Relaxed point defects in MgCdSe2 (P-4m2)

Each is one defect in a periodic cell, named by the atoms that it adds and removes. Nearby atoms may have rearranged, and its site needn't be the most stable one. Unless it was free, the lattice is the bulk crystal's, which may come from another functional.

P in place of one Se atom (Cd24Mg24PSe47, charge -1), relaxed in r2SCAN+rVV10:
96
Lattice="8.5247 0 -11.9627 4.2623 12.787 -5.9813 8.5247 4.2623 11.9627" pbc="T T T"
Cd 10.658 6.4 -14.947
Cd 10.677 10.705 -14.94
Se 10.655 8.543 -13.396
Se 10.64 12.826 -13.389
Se 14.926 12.814 -13.389
Mg 8.531 8.528 -11.964
Mg 12.781 8.526 -11.965
Mg 12.781 12.791 -11.995
Mg 8.524 0.062 -11.906
Mg 8.527 4.201 -11.906
P 8.518 2.131 -10.612
Se 8.521 6.409 -10.549
Se 12.77 6.392 -10.541
Se 8.519 10.661 -10.545
Se 12.781 10.662 -10.54
Se 17.052 14.911 -10.537
Cd 6.578 2.136 -9.101
Cd 10.456 2.13 -9.097
Cd 6.412 6.352 -8.96
Cd 10.629 6.353 -8.961
Cd 6.396 10.655 -8.965
Cd 10.648 10.655 -8.972
Cd 14.911 10.659 -8.977
Se 6.376 4.231 -7.407
Se 10.665 4.235 -7.406
Se 6.392 8.513 -7.414
Se 10.652 8.518 -7.41
Se 14.914 8.526 -7.403
Se 6.389 12.768 -7.409
Se 10.644 12.787 -7.403
Se 14.915 12.791 -7.404
Mg 4.272 0.01 -5.986
Mg 4.269 4.251 -5.984
Mg 8.52 4.259 -6.014
Mg 12.775 4.257 -5.987
Mg 4.269 8.522 -5.98
Mg 8.519 8.522 -5.982
Mg 12.778 8.517 -5.979
Mg 8.505 12.811 -5.969
Mg 12.777 12.792 -5.984
Mg 17.053 12.795 -5.98
Se 8.515 2.131 -4.56
Se 4.258 6.388 -4.563
Se 8.523 6.386 -4.557
Se 12.796 6.388 -4.55
Se 4.259 10.641 -4.566
Se 8.513 10.657 -4.558
Se 12.78 10.658 -4.563
Se 17.046 10.664 -4.559
Se 12.788 14.919 -4.551
Se 17.059 14.925 -4.556
Se 4.242 2.13 -4.544
Cd 6.384 2.134 -2.991
Cd 10.648 2.138 -2.998
Cd 6.388 6.395 -2.992
Cd 10.656 6.392 -2.992
Cd 14.919 6.394 -2.951
Cd 6.37 10.694 -2.98
Cd 10.643 10.656 -2.992
Cd 14.914 10.652 -2.987
Cd 14.927 14.931 -2.993
Cd 2.123 2.134 -2.948
Se 14.919 4.245 -1.426
Se 2.129 4.289 -1.429
Se 6.387 4.267 -1.418
Se 10.658 4.261 -1.417
Se 6.392 8.532 -1.427
Se 10.659 8.527 -1.42
Se 14.92 8.545 -1.427
Se 10.663 12.786 -1.419
Se 14.922 12.797 -1.43
Mg 4.245 4.238 0.011
Mg 8.521 4.263 0.001
Mg 12.801 4.286 0.011
Mg 8.522 8.522 -0.002
Mg 12.801 8.498 0.01
Mg 8.514 12.788 -0.013
Mg 12.795 12.775 0.001
Se 8.515 6.393 1.431
Se 12.792 10.645 1.426
Se 8.527 10.655 1.425
Se 12.787 14.906 1.422
Se 4.25 2.131 1.456
Se 12.788 6.392 1.455
Cd 6.369 2.133 2.985
Cd 6.375 6.389 2.988
Cd 10.669 6.393 2.986
Cd 10.662 10.644 2.992
Cd 10.656 14.921 2.996
Se 6.398 4.264 4.567
Se 10.649 4.267 4.568
Se 10.646 8.52 4.569
Se 10.658 12.778 4.555
Mg 8.524 4.264 5.995
Mg 8.52 8.522 5.994
Se 8.521 6.394 7.42

As in place of one Se atom (AsCd12Mg12Se23, charge +1), relaxed in r2SCAN+rVV10:
48
Lattice="-4.2623 -8.5247 -5.9813 4.2623 -8.5247 5.9813 -8.5247 4.2623 5.9813" pbc="T T T"
Cd -2.187 -10.522 -3.031
Cd -6.73 -6.35 -2.81
Se -2.316 -12.672 -1.519
Se -6.351 -8.538 -1.465
Se -2.167 -8.428 -1.454
Se -2.053 -4.282 -1.451
Se -6.302 -4.232 -1.42
Mg -4.344 -12.707 0.014
Mg -8.446 -8.62 0.03
Mg -4.253 -8.514 0.004
Mg -0.09 -8.373 0.014
Mg -8.466 -4.316 0.001
Mg -4.139 -4.313 -0.017
Mg -0.433 -12.435 0.1
As 0.474 -14.682 0.869
Se 0.014 -2.017 1.334
Se -8.534 -6.468 1.43
Se -4.226 -2.187 1.405
Se -4.317 -10.603 1.483
Se -0.067 -10.423 1.52
Se -4.22 -6.416 1.474
Se -0.027 -6.286 1.463
Se -8.333 -2.307 1.547
Cd -6.405 -6.025 2.789
Cd -10.652 -2.087 2.852
Cd -2.077 -2.144 2.911
Cd 2.117 -10.672 3.007
Cd 2.102 -6.376 3.023
Cd -6.42 -10.789 3.074
Cd -2.198 -10.565 3.051
Cd -2.098 -6.374 3.091
Cd -6.235 -2.218 3.115
Se -6.229 -13.019 4.447
Se 2.146 -8.523 4.534
Se -2.187 -4.201 4.574
Se -6.309 -0.063 4.601
Se -2.216 -8.495 4.658
Se -6.393 -4.338 4.714
Se -6.681 -9.107 5.156
Mg -8.397 -12.762 5.77
Mg 0.018 -8.61 5.935
Mg -8.477 0.066 5.976
Mg -4.23 -4.318 6.082
Mg -4.288 -8.71 6.167
Se 0.043 -6.416 7.277
Se -4.288 -6.488 7.414
Se -4.261 -2.176 7.479
Cd -2.098 -6.6 8.856

As in place of one Se atom (AsCd12Mg12Se23, charge +3), relaxed in r2SCAN+rVV10:
48
Lattice="-4.2623 -8.5247 -5.9813 4.2623 -8.5247 5.9813 -8.5247 4.2623 5.9813" pbc="T T T"
Cd -2.186 -10.632 -2.908
Cd -6.911 -6.382 -2.674
Cd -1.859 -6.211 -2.381
Se -6.448 -8.569 -1.406
Se -2.076 -12.75 -1.347
Se -2.177 -8.508 -1.325
Se -6.393 -4.24 -1.336
Se -2.139 -4.001 -1.224
Mg -8.629 -4.427 -0.104
Mg -4.262 -12.745 -0.038
Mg -0.033 -12.265 0.028
Mg -4.345 -8.51 0.037
Mg -4.285 -4.341 0.116
Mg -0.094 -8.369 0.169
Mg 0.029 -4.09 0.155
Se -9.131 -2.246 1.278
Se -4.232 -10.649 1.393
Se -8.645 -6.476 1.42
Se -4.231 -6.459 1.539
Se -0.007 -6.235 1.518
Se -4.365 -2.176 1.461
Se 0.031 -1.899 1.464
Se -0.008 -10.422 1.65
Cd -6.438 -10.974 2.717
Cd -6.478 -6.116 2.722
Cd -2.146 -2.131 2.922
Cd 2.144 -6.351 3.049
Cd -2.224 -10.642 3.059
Cd -2.082 -6.391 3.13
Cd -6.06 -2.239 3.393
Se -6.255 -13.108 4.216
Se -6.611 -8.999 4.609
Se -2.151 -8.553 4.642
Se 2.249 -8.43 4.65
Se -2.15 -4.203 4.568
Se -6.465 -0.004 4.561
Se -6.518 -4.429 4.672
Mg -8.241 -12.803 5.729
Mg -4.342 -8.587 5.883
Mg 0.057 -8.627 5.947
Mg -4.268 -4.382 5.966
Mg -4.315 -0.09 5.996
As -7.216 -10.373 6.583
Se 0.094 -6.438 7.236
Se -4.356 -6.532 7.317
Se -4.377 -2.24 7.334
Cd -2.111 -6.696 8.639
Cd -6.303 -6.236 9.028

As in place of one Se atom (AsCd12Mg12Se23, atomic moments summing to 0.5 μB), relaxed in r2SCAN+rVV10:
48
Lattice="-4.2623 -8.5247 -5.9813 4.2623 -8.5247 5.9813 -8.5247 4.2623 5.9813" pbc="T T T"
Cd -2.143 -10.589 -2.975
Cd -6.332 -6.478 -2.97
Cd -2.183 -6.293 -2.976
Se -2.126 -12.772 -1.454
Se -2.119 -8.469 -1.41
Se -6.398 -4.289 -1.417
Se -2.104 -4.197 -1.367
Se -6.416 -8.554 -1.347
Mg -4.237 -12.809 0.008
Mg -8.544 -8.517 0.047
Mg -4.249 -8.516 0.011
Mg -8.525 -4.241 0.02
Mg -4.265 -4.232 0.005
Mg 0.017 -4.205 0.041
Se -4.229 -10.666 1.404
Se -0.003 -10.72 1.382
Se -8.536 -6.371 1.442
Se -4.248 -6.372 1.413
Se -0.012 -6.377 1.406
Se -4.265 -2.115 1.449
Se -0.008 -2.032 1.429
As 0.003 -14.889 1.463
Se -8.522 -2.12 1.457
Cd -6.362 -10.671 2.953
Cd -2.114 -10.693 2.991
Cd -6.378 -6.354 2.966
Cd -2.13 -6.395 2.993
Cd 2.112 -6.377 2.964
Cd -6.396 -2.118 3.019
Cd -2.129 -2.113 3.014
Se -6.307 -8.516 4.487
Se -2.113 -8.542 4.54
Se 2.06 -8.53 4.49
Se -6.395 -12.771 4.563
Se -6.381 -4.258 4.577
Se -2.105 -4.265 4.56
Se -6.394 0.018 4.587
Mg -8.45 -8.537 5.831
Mg -4.227 -8.542 5.984
Mg -0.01 -8.516 5.999
Mg -8.516 -4.268 5.989
Mg -4.238 -4.265 5.978
Se -4.245 -6.4 7.395
Se 0.013 -6.397 7.432
Se -4.261 -2.143 7.412
Cd -6.398 -6.419 8.926
Cd -2.125 -6.395 8.977
Mg -4.336 -4.229 11.84

As in place of one Se atom (AsCd12Mg12Se23, charge +2, atomic moments summing to 0.5 μB), relaxed in r2SCAN+rVV10:
48
Lattice="-4.2623 -8.5247 -5.9813 4.2623 -8.5247 5.9813 -8.5247 4.2623 5.9813" pbc="T T T"
Cd -2.184 -10.53 -2.974
Cd -6.867 -6.397 -2.708
Se -2.225 -12.704 -1.455
Se -2.194 -8.387 -1.459
Se -6.391 -8.572 -1.425
Se -6.33 -4.25 -1.403
Se -2.067 -4.15 -1.371
Mg -4.309 -12.707 0.017
Mg -0.24 -12.325 -0.021
Mg -4.28 -8.488 0.006
Mg -0.116 -8.372 0.032
Mg -8.498 -4.334 0
Mg -4.185 -4.299 0.019
Se -8.574 -6.47 1.436
Se -4.294 -2.183 1.438
Se 0.006 -2.004 1.405
Se -4.291 -10.594 1.453
Se -0.064 -10.436 1.546
Se -4.213 -6.407 1.479
Se -0.033 -6.286 1.472
Se -8.385 -2.294 1.529
Cd -6.415 -5.979 2.722
Cd -6.432 -10.9 2.927
Cd -2.137 -2.151 2.923
Cd 2.138 -10.592 3.002
Cd 2.093 -6.364 3.014
Cd -10.553 -1.933 3.031
Cd -2.218 -10.606 3.061
Cd -2.099 -6.363 3.1
Cd -6.297 -2.228 3.151
Se -6.229 -13.048 4.406
Se -2.196 -8.51 4.63
Se 2.125 -8.482 4.562
Se -2.157 -4.203 4.584
Se -6.35 -0.053 4.593
Se -6.438 -4.366 4.707
Se -6.611 -9.174 5.066
Mg -0.003 -8.622 5.959
Mg -4.243 -4.32 6.023
Mg -4.231 -0.097 6.016
Mg -8.463 0.087 6.032
Mg -4.222 -8.675 6.154
As -7.733 -10.532 6.756
Se 0.047 -6.418 7.268
Se -4.304 -6.472 7.389
Se -4.308 -2.197 7.442
Cd -2.105 -6.633 8.807
Mg -4.148 -4.37 11.676

As in place of one Se atom (AsCd24Mg24Se47, charge -1), relaxed in r2SCAN+rVV10:
96
Lattice="8.5247 0 -11.9627 4.2623 12.787 -5.9813 8.5247 4.2623 11.9627" pbc="T T T"
Mg 12.784 12.786 -17.926
Cd 10.66 6.411 -14.959
Cd 10.673 10.707 -14.941
Se 10.655 8.545 -13.399
Se 10.635 12.815 -13.375
Se 14.93 12.801 -13.374
Mg 8.531 8.541 -11.97
Mg 12.78 8.526 -11.964
Mg 12.781 12.789 -11.99
Mg 8.525 4.265 -11.946
As 8.519 2.132 -10.637
Se 8.52 6.434 -10.545
Se 12.767 6.392 -10.541
Se 8.523 10.663 -10.544
Se 12.78 10.66 -10.538
Se 17.047 14.908 -10.543
Cd 6.539 2.134 -9.067
Cd 10.497 2.13 -9.06
Cd 6.408 6.35 -8.961
Cd 10.629 6.355 -8.961
Cd 6.4 10.646 -8.974
Cd 10.647 10.656 -8.97
Cd 14.911 10.657 -8.976
Se 6.371 4.242 -7.394
Se 10.67 4.249 -7.391
Se 6.392 8.51 -7.416
Se 10.649 8.519 -7.41
Se 14.912 8.525 -7.403
Se 6.397 12.76 -7.422
Se 10.642 12.79 -7.404
Se 14.914 12.792 -7.406
Mg 4.265 0.009 -5.981
Mg 4.263 4.252 -5.979
Mg 8.519 4.261 -6.011
Mg 12.782 4.262 -5.979
Mg 4.269 8.51 -5.986
Mg 8.517 8.525 -5.982
Mg 12.776 8.518 -5.981
Mg 8.505 12.813 -5.969
Mg 12.775 12.795 -5.988
Mg 17.052 12.797 -5.985
Se 8.513 2.131 -4.562
Se 4.261 6.387 -4.564
Se 8.521 6.39 -4.557
Se 4.259 10.618 -4.562
Se 8.51 10.659 -4.559
Se 12.771 10.662 -4.571
Se 17.044 10.666 -4.565
Se 12.793 14.921 -4.555
Se 17.06 14.924 -4.559
Se 4.24 2.13 -4.543
Se 12.797 6.394 -4.547
Cd 6.383 2.135 -2.993
Cd 10.646 2.138 -3.001
Cd 6.388 6.396 -2.992
Cd 10.653 6.392 -2.992
Cd 14.921 6.394 -2.952
Cd 6.371 10.692 -2.979
Cd 10.64 10.657 -2.994
Cd 14.906 10.662 -3.001
Cd 14.929 14.934 -2.995
Cd 2.12 2.135 -2.949
Se 14.907 4.233 -1.443
Se 2.138 4.3 -1.443
Se 6.386 4.267 -1.419
Se 10.656 4.261 -1.42
Se 6.389 8.531 -1.426
Se 10.656 8.528 -1.422
Se 14.907 8.557 -1.443
Se 10.665 12.786 -1.42
Se 14.922 12.799 -1.435
Mg 4.245 4.241 0.011
Mg 8.52 4.263 -0.002
Mg 12.798 4.285 0.008
Mg 8.52 8.521 -0.004
Mg 12.798 8.497 0.008
Mg 8.521 12.779 -0.007
Mg 12.797 12.771 -0.003
Se 8.507 6.392 1.428
Se 8.528 10.649 1.43
Se 12.791 10.643 1.424
Se 12.788 14.903 1.417
Se 4.265 2.133 1.453
Se 12.772 6.391 1.451
Cd 6.38 2.134 2.986
Cd 6.371 6.388 2.987
Cd 10.659 6.392 2.983
Cd 10.663 10.638 2.992
Cd 10.652 14.908 2.984
Se 6.4 4.265 4.568
Se 10.649 4.268 4.567
Se 10.645 8.515 4.569
Se 10.658 12.773 4.553
Mg 8.525 4.263 5.995
Mg 8.517 8.521 5.992
Se 8.521 6.393 7.419

Ag in place of one Cd atom (AgCd11Mg12Se24, charge +1), relaxed in r2SCAN+rVV10:
48
Lattice="-4.2623 -8.5247 -5.9813 4.2623 -8.5247 5.9813 -8.5247 4.2623 5.9813" pbc="T T T"
Cd -6.842 -6.339 -2.575
Ag -2.124 -6.37 -2.186
Se -6.406 -8.575 -1.382
Se -2.02 -12.851 -1.35
Se -2.097 -8.706 -1.29
Se -6.469 -4.124 -1.311
Se -2.131 -4.04 -1.265
Mg -12.601 -4.323 -0.066
Mg -8.747 -4.22 -0.1
Mg -4.206 -12.758 -0.038
Mg -4.232 -8.531 0.018
Mg -4.265 -4.246 0.032
Mg -0.009 -8.557 0.096
Mg -8.553 -8.514 0.05
Mg -0.031 -4.247 0.104
Se -9.426 -2.091 1.246
Se -8.599 -6.317 1.335
Se -4.27 -10.672 1.406
Se -4.2 -6.38 1.391
Se 0.067 -10.711 1.478
Se 0.019 -6.406 1.479
Se -4.352 -2.116 1.475
Se 0.058 -2.091 1.485
Cd -6.413 -6.274 2.767
Cd -6.453 -10.678 2.868
Cd -2.128 -10.626 2.92
Cd -2.123 -2.149 2.939
Cd -2.119 -6.423 3.033
Cd 2.153 -6.415 3.031
Cd -10.609 -6.461 3.054
Cd -6.075 -2.119 3.4
Se -6.429 -8.436 4.249
Se -6.416 -12.907 4.271
Se -2.147 -8.574 4.602
Se 2.223 -8.498 4.644
Se -6.43 -4.352 4.583
Se -2.102 -4.257 4.551
Se -6.438 0.105 4.596
Mg -4.431 -8.526 5.775
Mg -8.329 -8.48 5.91
Mg 0.036 -8.568 5.958
Mg -4.243 -4.326 5.951
Se -7.605 -10.657 7.23
Se -4.315 -6.485 7.297
Se 0.11 -6.408 7.336
Se -4.339 -2.175 7.324
Cd -2.14 -6.518 8.723
Cd -6.327 -6.333 9.001

Ag in place of one Cd atom (AgCd11Mg12Se24, charge +3), relaxed in r2SCAN+rVV10:
48
Lattice="-4.2623 -8.5247 -5.9813 4.2623 -8.5247 5.9813 -8.5247 4.2623 5.9813" pbc="T T T"
Cd -2.083 -10.617 -2.91
Cd -6.818 -6.355 -2.631
Ag -2.09 -6.331 -2.447
Se -2.037 -12.802 -1.387
Se -6.43 -8.565 -1.383
Se -6.46 -4.153 -1.333
Se -2.119 -8.55 -1.236
Se -2.118 -4.191 -1.144
Mg -4.225 -12.745 -0.064
Mg -8.732 -4.27 -0.148
Mg -4.315 -8.488 0.05
Mg -8.564 -8.501 0.059
Mg -4.34 -4.255 0.091
Mg 0.022 -8.535 0.169
Mg 0.072 -4.247 0.174
Se -9.437 -2.098 1.14
Se -4.238 -10.66 1.384
Se -8.606 -6.304 1.37
Se 0.054 -10.724 1.514
Se -4.212 -6.376 1.458
Se 0.032 -6.397 1.542
Se -4.328 -2.111 1.484
Se 0.059 -2.067 1.515
Cd -6.429 -10.67 2.837
Cd -6.43 -6.247 2.805
Cd -2.146 -10.634 2.944
Cd -2.123 -2.152 2.966
Cd -2.111 -6.416 3.068
Cd -6.046 -2.136 3.397
Se -6.397 -12.922 4.222
Se -6.44 -8.445 4.253
Se -2.148 -8.578 4.605
Se 2.21 -8.581 4.629
Se -6.449 -4.341 4.623
Se -2.135 -4.254 4.576
Se -6.427 0.107 4.575
Mg -4.42 -8.472 5.747
Mg -8.362 -8.431 5.886
Mg -8.328 4.144 5.855
Mg 0.021 -8.578 5.954
Mg -4.261 -4.331 5.991
Se -7.633 -10.674 7.125
Se -4.331 -6.501 7.343
Se 0.139 -6.402 7.293
Se -4.333 -2.163 7.338
Cd -2.099 -6.541 8.677
Cd -6.336 -6.464 9.028
Cd -6.335 -2.176 9.026

Ag in place of one Cd atom (AgCd11Mg12Se24, charge +2, atomic moments summing to 0.7 μB), relaxed in r2SCAN+rVV10:
48
Lattice="-4.2623 -8.5247 -5.9813 4.2623 -8.5247 5.9813 -8.5247 4.2623 5.9813" pbc="T T T"
Cd -6.92 -6.365 -2.606
Ag -2.356 -6.393 -2.02
Se -6.441 -8.581 -1.407
Se -6.431 -4.164 -1.372
Se -1.97 -12.892 -1.278
Se -2.174 -8.761 -1.341
Se -2.187 -4.022 -1.327
Mg -8.649 -4.26 -0.098
Mg -4.212 -12.756 -0.044
Mg -4.316 -8.536 0.031
Mg -12.541 -4.382 0.009
Mg -0.02 -8.535 0.051
Mg -0.041 -4.265 0.065
Mg -4.309 -4.239 0.06
Se -8.6 -6.358 1.343
Se -9.054 -2.088 1.267
Se -4.272 -10.671 1.4
Se -4.217 -6.388 1.395
Se 0.035 -10.655 1.493
Se 0.02 -6.405 1.459
Se -4.392 -2.109 1.464
Se 0.015 -2.146 1.514
Cd -6.462 -10.674 2.846
Cd -6.427 -6.329 2.806
Cd -2.165 -10.606 2.945
Cd -10.614 -6.597 3.025
Cd -2.116 -6.404 3.015
Cd 2.155 -6.418 3.04
Cd -2.194 -2.174 2.955
Cd -6.221 -2.117 3.302
Se -6.383 -12.847 4.335
Se -6.393 -8.489 4.317
Se -6.458 -4.342 4.546
Se -2.1 -8.543 4.581
Se -2.111 -4.263 4.556
Se -6.474 0.1 4.56
Se 2.28 -8.464 4.718
Mg -4.339 -8.474 5.784
Mg -4.272 -4.297 5.924
Mg 0.05 -8.552 5.971
Mg -8.269 -8.432 5.988
Mg -4.328 -0.014 5.997
Se -4.345 -6.434 7.305
Se 0.028 -6.391 7.333
Se -4.351 -2.17 7.329
Se -7.189 -10.662 7.393
Cd -2.195 -6.462 8.763
Cd -6.345 -6.213 8.991

Ag in place of one Cd atom (AgCd23Mg24Se48, charge -1), relaxed in r2SCAN+rVV10:
96
Lattice="8.5247 0 -11.9627 4.2623 12.787 -5.9813 8.5247 4.2623 11.9627" pbc="T T T"
Cd 10.676 10.67 -14.95
Se 10.658 8.528 -13.389
Se 10.66 12.798 -13.383
Se 14.921 12.805 -13.371
Mg 8.53 8.513 -11.958
Mg 12.791 8.516 -11.959
Mg 8.535 12.787 -11.966
Mg 12.82 12.784 -11.983
Mg 8.529 0.024 -11.938
Mg 8.526 4.23 -11.936
Se 8.543 2.126 -10.55
Se 8.536 6.39 -10.539
Se 12.772 6.39 -10.541
Se 12.781 10.65 -10.542
Se 8.522 10.652 -10.546
Se 17.052 14.915 -10.546
Cd 6.45 2.127 -9.012
Ag 10.668 2.13 -8.979
Cd 6.409 6.378 -8.971
Cd 10.656 10.648 -8.973
Cd 6.394 10.66 -8.968
Cd 14.914 10.655 -8.983
Cd 10.656 6.338 -8.93
Se 6.399 4.249 -7.406
Se 10.663 4.245 -7.393
Se 6.396 8.519 -7.408
Se 10.654 8.524 -7.407
Se 14.916 8.523 -7.407
Se 6.398 12.781 -7.4
Se 10.66 12.781 -7.412
Se 14.922 12.789 -7.41
Mg 4.277 4.255 -5.986
Mg 8.56 4.262 -6.008
Mg 12.763 4.265 -6.002
Mg 4.271 8.53 -5.974
Mg 8.529 8.528 -5.977
Mg 12.78 8.522 -5.982
Mg 8.535 12.811 -5.962
Mg 12.786 12.792 -5.987
Mg 17.052 12.788 -5.984
Se 4.262 2.128 -4.555
Se 8.519 2.131 -4.563
Se 4.261 6.389 -4.564
Se 8.52 6.393 -4.563
Se 12.798 6.395 -4.552
Se 4.277 10.653 -4.556
Se 8.512 10.655 -4.56
Se 12.779 10.659 -4.562
Se 17.048 10.655 -4.561
Se 12.793 14.917 -4.556
Se 17.059 14.918 -4.556
Cd 2.135 2.129 -2.974
Cd 6.402 2.133 -2.987
Cd 10.654 2.134 -3.009
Cd 2.135 6.386 -2.985
Cd 6.397 6.401 -2.992
Cd 10.654 6.397 -3.002
Cd 14.921 6.395 -2.978
Cd 10.638 10.672 -2.993
Cd 14.911 10.655 -2.994
Cd 14.92 14.92 -2.994
Cd 6.396 10.713 -2.948
Se 2.133 4.266 -1.418
Se 6.396 4.271 -1.428
Se 10.658 4.264 -1.428
Se 14.923 4.254 -1.423
Se 6.392 8.526 -1.426
Se 10.653 8.529 -1.427
Se 14.92 8.535 -1.422
Se 10.656 12.799 -1.424
Se 14.922 12.788 -1.423
Mg 4.269 4.233 0.021
Mg 8.524 4.257 -0.004
Mg 12.791 4.265 -0.003
Mg 8.518 8.523 -0.002
Mg 12.786 8.518 -0.002
Mg 8.498 12.782 -0.022
Mg 12.781 12.783 -0.007
Se 4.255 2.128 1.404
Se 8.516 6.39 1.424
Se 12.784 6.391 1.426
Se 8.533 10.651 1.428
Se 12.793 10.653 1.423
Se 12.787 14.913 1.42
Cd 6.341 2.133 2.951
Cd 6.373 6.379 2.988
Cd 10.654 6.392 2.984
Cd 10.66 10.654 2.993
Cd 10.646 14.919 2.984
Se 6.395 4.254 4.558
Se 10.658 4.264 4.562
Se 10.659 8.52 4.563
Se 10.663 12.787 4.561
Mg 8.519 4.259 5.977
Mg 8.523 8.52 5.981
Se 8.528 6.39 7.407

Ag in place of one Cd atom (AgCd23Mg24Se48, atomic moments summing to 0.7 μB), relaxed in r2SCAN+rVV10:
96
Lattice="8.5247 0 -11.9627 4.2623 12.787 -5.9813 8.5247 4.2623 11.9627" pbc="T T T"
Cd 10.659 10.661 -14.957
Se 10.654 8.524 -13.397
Se 10.67 12.803 -13.403
Se 14.998 12.833 -13.371
Mg 12.778 8.517 -11.964
Mg 12.811 12.823 -11.989
Mg 8.553 0.04 -11.949
Se 8.575 2.193 -10.557
Se 8.513 6.395 -10.551
Se 8.525 10.652 -10.555
Se 12.799 10.67 -10.568
Se 12.773 6.377 -10.536
Se 17.068 14.915 -10.515
Ag 10.66 2.133 -8.964
Cd 6.445 2.153 -8.998
Cd 10.632 6.321 -8.973
Cd 10.661 10.63 -8.997
Cd 14.917 10.658 -8.979
Se 10.59 4.212 -7.384
Se 6.377 4.268 -7.407
Se 6.392 8.524 -7.414
Se 10.655 8.491 -7.431
Se 14.914 8.526 -7.415
Se 6.394 12.779 -7.431
Se 10.669 12.761 -7.431
Se 14.921 12.784 -7.405
Mg 12.757 4.227 -6.002
Mg 8.488 4.273 -5.958
Mg 4.271 8.536 -5.977
Mg 8.525 8.514 -5.997
Mg 12.781 8.509 -5.995
Mg 8.531 12.747 -6.021
Mg 12.786 12.782 -5.989
Mg 17.053 12.784 -5.986
Se 4.259 2.128 -4.565
Se 4.261 6.396 -4.568
Se 12.78 6.372 -4.58
Se 8.528 10.636 -4.569
Se 12.777 10.645 -4.576
Se 4.273 10.675 -4.556
Se 17.046 10.652 -4.569
Se 12.77 14.914 -4.56
Se 17.048 14.915 -4.562
Se 8.515 2.137 -4.541
Se 8.507 6.406 -4.541
Cd 6.379 2.133 -2.982
Cd 10.658 2.131 -2.989
Cd 6.377 6.413 -2.982
Cd 10.657 6.394 -3.001
Cd 14.91 6.387 -3.005
Cd 6.408 10.717 -2.99
Cd 10.653 10.658 -2.997
Cd 14.909 10.66 -3.011
Cd 10.61 14.902 -3.01
Cd 14.913 14.917 -2.996
Se 14.897 8.531 -1.454
Se 2.12 4.266 -1.447
Se 6.365 4.268 -1.41
Se 10.657 4.268 -1.425
Se 14.937 4.274 -1.414
Se 10.655 8.526 -1.433
Se 6.386 8.559 -1.429
Se 10.676 12.783 -1.427
Se 14.921 12.784 -1.435
Mg 4.223 4.225 0.018
Mg 8.518 4.26 -0.007
Mg 12.795 4.263 -0.005
Mg 8.524 8.528 -0.01
Mg 12.784 8.521 -0.008
Mg 17.031 8.539 -0.035
Mg 8.572 12.786 0.028
Mg 12.797 12.783 -0.006
Mg 17.05 12.783 -0.01
Se 4.219 2.048 1.402
Se 8.524 6.397 1.415
Se 12.802 6.394 1.423
Se 8.534 10.646 1.431
Se 12.787 10.652 1.415
Se 12.787 14.914 1.412
Cd 6.39 6.388 2.987
Cd 10.661 6.397 2.983
Cd 10.665 10.657 2.991
Cd 14.915 10.653 2.986
Cd 10.677 14.924 3.006
Cd 14.918 14.912 2.976
Se 6.376 4.249 4.545
Se 10.654 4.265 4.551
Se 10.65 8.525 4.552
Se 10.665 12.786 4.562
Mg 8.514 4.256 5.965
Mg 12.796 4.263 5.965
Mg 8.519 8.521 5.972
Mg 12.779 8.522 5.977
Se 8.516 6.388 7.389
Cd 10.648 6.392 8.958
Cd 10.655 10.658 8.959

Na in place of one Cd atom (Cd11Mg12NaSe24, charge +1), relaxed in r2SCAN+rVV10:
48
Lattice="-4.2623 -8.5247 -5.9813 4.2623 -8.5247 5.9813 -8.5247 4.2623 5.9813" pbc="T T T"
Cd -2.063 -10.7 -2.857
Cd -6.845 -6.353 -2.582
Na -2.052 -6.36 -2.328
Se -6.404 -8.573 -1.364
Se -2.029 -12.875 -1.349
Se -6.456 -4.143 -1.312
Se -2.09 -8.74 -1.188
Se -2.121 -3.991 -1.157
Mg -8.752 -4.257 -0.151
Mg -12.609 -4.344 -0.089
Mg -4.214 -12.766 -0.04
Mg -4.243 -8.585 0.065
Mg -8.554 -8.5 0.058
Mg -4.274 -4.198 0.075
Mg 0.007 -8.614 0.152
Mg -0.014 -4.178 0.17
Se -9.416 -2.088 1.112
Se -8.622 -6.305 1.344
Se -4.299 -10.716 1.449
Se -4.194 -6.378 1.365
Se 0.094 -10.757 1.531
Se 0.025 -6.402 1.45
Se -4.383 -2.081 1.513
Se 0.08 -2.038 1.552
Cd -6.408 -6.242 2.725
Cd -6.491 -10.689 2.9
Cd -2.133 -10.642 2.919
Cd -2.136 -2.141 2.945
Cd -2.11 -6.418 3.004
Cd -6.076 -2.111 3.459
Se -6.436 -12.948 4.243
Se -6.445 -8.405 4.204
Se -2.107 -4.263 4.541
Se -2.139 -8.568 4.575
Se 2.22 -8.473 4.636
Se -6.44 -4.365 4.59
Se -6.45 0.128 4.615
Mg -4.433 -8.489 5.712
Mg 0.036 -8.569 5.947
Mg -8.333 -8.454 5.878
Mg -4.243 -4.336 5.949
Se -7.584 -10.654 7.124
Se -4.337 -6.496 7.293
Se 0.112 -6.418 7.331
Se -4.339 -2.175 7.306
Cd -2.146 -6.55 8.687
Cd -6.375 -2.149 8.985
Cd -6.303 -6.356 9.062
